Relaxed structures: Fm-3m Cu(111) on P21/c BaO2H2(001)

18 cells of Cu(111) on 2 of BaO2H2(001), with [10-1] along [010]; the film is strained by +2.9% and +2.1% in the plane and −1.7% along its normal. The learned potential PET-MAD placed the film on the substrate, for up to three pairs of terminations. DFT then relaxed up to 6 Å on each side of the interface, with the rest of the substrate held and the rest of the film rigid, and the same atoms of each slab alone.

The interface (Ba32Cu108H64O64), relaxed in r2SCAN+rVV10:
268
Lattice="0 7.7902 0 -13.3965 0 0 0 0 43.2" pbc="T T F"
Ba -13.1 3.865 6.858
Ba -6.402 3.865 6.858
H -9.771 4.012 7.028
H -3.072 4.012 7.028
O -10.565 3.449 7.125
O -3.867 3.449 7.125
H -10.984 5.718 7.12
H -4.286 5.718 7.12
O -8.314 5.296 7.315
O -1.615 5.296 7.315
O -7.405 1.445 7.416
O -0.707 1.445 7.416
Ba -9.963 0.975 7.488
Ba -3.265 0.975 7.488
O -11.582 6.317 7.588
O -4.884 6.317 7.588
H -13.259 1.226 7.845
H -6.561 1.226 7.845
H -8.896 5.841 7.865
H -2.198 5.841 7.865
H -10.381 6.612 8.765
H -3.683 6.612 8.765
H -8.11 2.004 9.188
H -1.412 2.004 9.188
O -11.903 1.167 9.337
O -5.205 1.167 9.337
O -9.555 6.791 9.284
O -2.856 6.791 9.284
H -12.308 2.044 9.436
H -5.61 2.044 9.436
Ba -6.839 6.752 9.356
Ba -0.141 6.752 9.356
H -7.277 3.701 9.498
H -0.579 3.701 9.498
O -13.042 3.96 9.524
O -6.344 3.96 9.524
O -8.757 2.253 9.871
O -2.059 2.253 9.871
Ba -10.438 4.277 10.024
Ba -3.74 4.277 10.024
Ba -10.16 0.403 11.406
Ba -3.462 0.403 11.406
O -11.893 6.209 11.562
O -5.195 6.209 11.562
O -7.55 0.046 11.918
O -0.852 0.046 11.918
H -8.307 6.041 11.912
H -1.609 6.041 11.912
H -13.338 7.479 11.941
H -6.64 7.479 11.941
O -8.687 5.148 12.04
O -1.988 5.148 12.04
Ba -7.064 2.765 12.054
Ba -0.365 2.765 12.054
H -12.49 5.743 12.175
H -5.791 5.743 12.175
O -11.094 2.829 12.261
O -4.396 2.829 12.261
H -10.279 2.742 12.816
H -3.581 2.742 12.816
H -7.395 5.048 13.24
H -0.696 5.048 13.24
O -13.278 4.962 13.794
O -6.58 4.962 13.794
H -11.883 2.047 13.88
H -5.184 2.047 13.88
O -8.987 2.642 14.015
O -2.289 2.642 14.015
Ba -10.61 5.025 14.001
Ba -3.912 5.025 14.001
H -11.034 0.311 14.114
H -4.336 0.311 14.114
H -9.366 1.75 14.143
H -2.668 1.75 14.143
O -10.123 7.744 14.137
O -3.425 7.744 14.137
O -12.489 1.574 14.482
O -5.791 1.574 14.482
Ba -7.519 7.395 14.704
Ba -0.821 7.395 14.704
Ba -7.209 3.5 15.974
Ba -0.511 3.5 15.974
O -8.937 5.469 16.196
O -2.239 5.469 16.196
O -11.303 3.849 16.541
O -4.605 3.849 16.541
H -12.06 5.645 16.535
H -5.362 5.645 16.535
H -10.392 4.206 16.564
H -3.694 4.206 16.564
Ba -10.816 1.13 16.677
Ba -4.118 1.13 16.677
O -12.439 6.537 16.662
O -5.741 6.537 16.662
H -9.544 5.943 16.797
H -2.846 5.943 16.797
O -8.148 1.067 16.884
O -1.45 1.067 16.884
H -7.334 1.153 17.438
H -0.635 1.153 17.438
H -11.147 6.637 17.862
H -4.449 6.637 17.862
O -10.332 6.724 18.416
O -3.634 6.724 18.416
H -8.937 1.848 18.503
H -2.239 1.848 18.503
O -12.74 1.253 18.638
O -6.041 1.253 18.638
Ba -7.665 6.66 18.624
Ba -0.966 6.66 18.624
H -8.089 3.584 18.736
H -1.39 3.584 18.736
H -13.119 2.146 18.766
H -6.421 2.146 18.766
O -7.178 3.941 18.76
O -0.48 3.941 18.76
O -9.555 2.331 19.084
O -2.857 2.316 19.094
Ba -11.283 4.275 19.3
Ba -4.578 4.28 19.295
Ba -10.875 0.377 20.606
Ba -4.267 0.413 20.577
O -5.995 6.189 20.888
O -1.607 0.069 21.021
O -12.695 6.248 21.032
H -0.684 7.536 21.04
H -7.305 7.686 21.044
O -8.143 0.384 21.095
O -9.605 5.321 21.057
H -2.454 5.905 21.132
Ba -7.903 3.071 21.322
O -12.026 2.809 21.409
O -5.26 2.797 21.356
Ba -1.265 2.847 21.439
O -2.92 5.096 21.388
H -13.306 5.603 21.411
H -6.691 5.932 21.51
H -8.896 5.628 21.642
H -11.31 2.559 22.031
H -4.666 2.456 22.059
O -3.369 1.764 23.032
O -9.845 2.324 22.959
O -7.572 5.352 23.084
Ba -4.92 4.698 23.228
Ba -11.178 4.88 23.197
O -0.392 4.631 23.335
Ba -1.518 7.078 23.514
Ba -8.221 0.159 23.659
H -10.225 2.079 23.817
H -5.61 1.882 23.903
H -3.182 2.042 23.946
H -12.986 2.109 23.878
H -7.79 4.944 23.94
H -4.163 0.116 24.014
H -11.602 0.231 23.964
O -13.223 1.207 24.126
O -6.474 2.272 24.109
O -10.831 7.433 24.11
H -0.735 4.302 24.185
O -4.133 6.947 24.177
Cu -13.151 1.243 26.15
Cu -6.436 2.528 26.119
Cu -4.195 6.502 26.189
Cu -10.836 7.636 26.16
Cu -4.147 1.297 26.411
Cu -10.872 2.544 26.385
Cu -1.974 2.567 26.364
Cu -13.117 3.846 26.401
Cu -8.681 3.846 26.386
Cu -4.163 3.853 26.397
Cu -6.439 5.135 26.409
Cu -1.955 5.115 26.411
Cu -13.147 6.361 26.432
Cu -8.674 1.245 26.513
Cu -10.89 5.073 26.459
Cu -8.622 6.374 26.476
Cu -6.448 7.723 26.467
Cu -1.948 7.73 26.517
Cu -10.204 1.202 28.35
Cu -5.702 1.281 28.334
Cu -12.405 2.511 28.325
Cu -5.7 3.805 28.321
Cu -3.485 5.185 28.339
Cu -12.386 7.767 28.257
Cu -1.183 1.276 28.352
Cu -7.877 2.555 28.358
Cu -3.442 2.555 28.388
Cu -10.146 3.803 28.405
Cu -1.225 3.841 28.39
Cu -12.389 5.127 28.412
Cu -7.921 5.112 28.415
Cu -5.663 6.426 28.358
Cu -1.226 6.426 28.412
Cu -10.193 6.46 28.362
Cu -7.926 7.723 28.426
Cu -3.502 7.737 28.369
Cu -11.686 1.241 30.367
Cu -7.203 1.247 30.386
Cu -2.736 1.24 30.372
Cu -9.437 2.516 30.371
Cu -4.974 2.542 30.373
Cu -0.506 2.546 30.388
Cu -11.678 3.822 30.38
Cu -7.201 3.835 30.392
Cu -2.754 3.859 30.373
Cu -9.456 5.147 30.383
Cu -4.986 5.126 30.372
Cu -0.513 5.142 30.398
Cu -7.199 6.429 30.386
Cu -2.754 6.449 30.384
Cu -11.692 6.462 30.373
Cu -9.451 7.738 30.389
Cu -4.989 7.749 30.376
Cu -0.503 7.746 30.369
Cu -13.18 1.245 32.389
Cu -8.715 1.245 32.389
Cu -4.249 1.245 32.389
Cu -10.947 2.544 32.389
Cu -6.482 2.544 32.389
Cu -2.017 2.544 32.389
Cu -13.18 3.842 32.389
Cu -8.715 3.842 32.389
Cu -4.249 3.842 32.389
Cu -10.947 5.14 32.389
Cu -6.482 5.14 32.389
Cu -2.017 5.14 32.389
Cu -13.18 6.439 32.389
Cu -8.715 6.439 32.389
Cu -4.249 6.439 32.389
Cu -10.947 7.737 32.389
Cu -6.482 7.737 32.389
Cu -2.017 7.737 32.389
Cu -10.206 1.24 34.39
Cu -5.741 1.24 34.39
Cu -1.275 1.24 34.39
Cu -12.439 2.538 34.39
Cu -7.973 2.538 34.39
Cu -3.508 2.538 34.39
Cu -10.206 3.837 34.39
Cu -5.741 3.837 34.39
Cu -1.275 3.837 34.39
Cu -12.439 5.135 34.39
Cu -7.973 5.135 34.39
Cu -3.508 5.135 34.39
Cu -10.206 6.433 34.39
Cu -5.741 6.433 34.39
Cu -1.275 6.433 34.39
Cu -12.439 7.732 34.39
Cu -7.973 7.732 34.39
Cu -3.508 7.732 34.39
Cu -11.701 1.241 36.38
Cu -7.235 1.241 36.38
Cu -2.77 1.241 36.38
Cu -9.468 2.539 36.38
Cu -5.002 2.539 36.38
Cu -0.537 2.539 36.38
Cu -11.701 3.837 36.38
Cu -7.235 3.837 36.38
Cu -2.77 3.837 36.38
Cu -9.468 5.136 36.38
Cu -5.002 5.136 36.38
Cu -0.537 5.136 36.38
Cu -11.701 6.434 36.38
Cu -7.235 6.434 36.38
Cu -2.77 6.434 36.38
Cu -9.468 7.733 36.38
Cu -5.002 7.733 36.38
Cu -0.537 7.733 36.38

The strained slab of Fm-3m Cu(111) alone (Cu108), relaxed in r2SCAN+rVV10:
108
Lattice="0 7.7902 0 -13.3965 0 0 0 0 23.04" pbc="T T F"
Cu -13.128 1.257 6.52
Cu -8.662 1.256 6.52
Cu -4.196 1.257 6.52
Cu -10.894 2.555 6.519
Cu -6.429 2.555 6.52
Cu -1.963 2.554 6.52
Cu -13.127 3.854 6.52
Cu -8.663 3.853 6.519
Cu -4.196 3.853 6.52
Cu -10.895 5.153 6.52
Cu -6.428 5.151 6.52
Cu -1.964 5.151 6.52
Cu -8.662 6.449 6.52
Cu -4.196 6.45 6.52
Cu -13.128 6.451 6.52
Cu -10.895 7.748 6.52
Cu -6.429 7.748 6.52
Cu -1.964 7.747 6.52
Cu -10.159 1.257 8.503
Cu -5.694 1.257 8.503
Cu -1.229 1.256 8.503
Cu -12.392 2.555 8.503
Cu -7.927 2.556 8.503
Cu -3.461 2.555 8.503
Cu -10.16 3.854 8.503
Cu -5.694 3.853 8.503
Cu -1.228 3.853 8.503
Cu -12.392 5.152 8.503
Cu -7.926 5.151 8.503
Cu -3.461 5.152 8.503
Cu -1.229 6.449 8.503
Cu -10.159 6.451 8.503
Cu -5.694 6.45 8.503
Cu -12.392 7.749 8.503
Cu -7.926 7.748 8.503
Cu -3.462 7.749 8.503
Cu -11.669 1.257 10.515
Cu -7.203 1.257 10.515
Cu -2.737 1.257 10.515
Cu -9.436 2.556 10.514
Cu -4.97 2.555 10.515
Cu -0.505 2.555 10.515
Cu -11.669 3.854 10.515
Cu -7.203 3.854 10.515
Cu -2.738 3.854 10.515
Cu -9.436 5.152 10.515
Cu -4.971 5.152 10.515
Cu -0.505 5.152 10.515
Cu -11.668 6.45 10.515
Cu -7.204 6.45 10.515
Cu -2.738 6.451 10.515
Cu -4.971 7.749 10.515
Cu -0.505 7.748 10.515
Cu -9.436 7.75 10.515
Cu -13.168 1.258 12.521
Cu -8.702 1.258 12.521
Cu -4.237 1.258 12.521
Cu -10.935 2.556 12.521
Cu -6.469 2.556 12.521
Cu -2.004 2.556 12.521
Cu -13.168 3.854 12.521
Cu -8.702 3.854 12.521
Cu -4.237 3.854 12.521
Cu -10.935 5.153 12.521
Cu -6.469 5.153 12.521
Cu -2.004 5.153 12.521
Cu -13.168 6.451 12.521
Cu -8.702 6.451 12.521
Cu -4.237 6.451 12.521
Cu -10.935 7.75 12.521
Cu -6.469 7.75 12.521
Cu -2.004 7.75 12.521
Cu -10.194 1.252 14.522
Cu -5.728 1.252 14.522
Cu -1.262 1.252 14.522
Cu -12.426 2.551 14.522
Cu -7.961 2.551 14.522
Cu -3.495 2.551 14.522
Cu -10.194 3.849 14.522
Cu -5.728 3.849 14.522
Cu -1.262 3.849 14.522
Cu -12.426 5.147 14.522
Cu -7.961 5.147 14.522
Cu -3.495 5.147 14.522
Cu -10.194 6.446 14.522
Cu -5.728 6.446 14.522
Cu -1.262 6.446 14.522
Cu -12.426 7.744 14.522
Cu -7.961 7.744 14.522
Cu -3.495 7.744 14.522
Cu -11.688 1.253 16.511
Cu -7.222 1.253 16.511
Cu -2.757 1.253 16.511
Cu -9.455 2.552 16.511
Cu -4.99 2.552 16.511
Cu -0.524 2.552 16.511
Cu -11.688 3.85 16.511
Cu -7.222 3.85 16.511
Cu -2.757 3.85 16.511
Cu -9.455 5.148 16.511
Cu -4.99 5.148 16.511
Cu -0.524 5.148 16.511
Cu -11.688 6.447 16.511
Cu -7.222 6.447 16.511
Cu -2.757 6.447 16.511
Cu -9.455 7.745 16.511
Cu -4.99 7.745 16.511
Cu -0.524 7.745 16.511
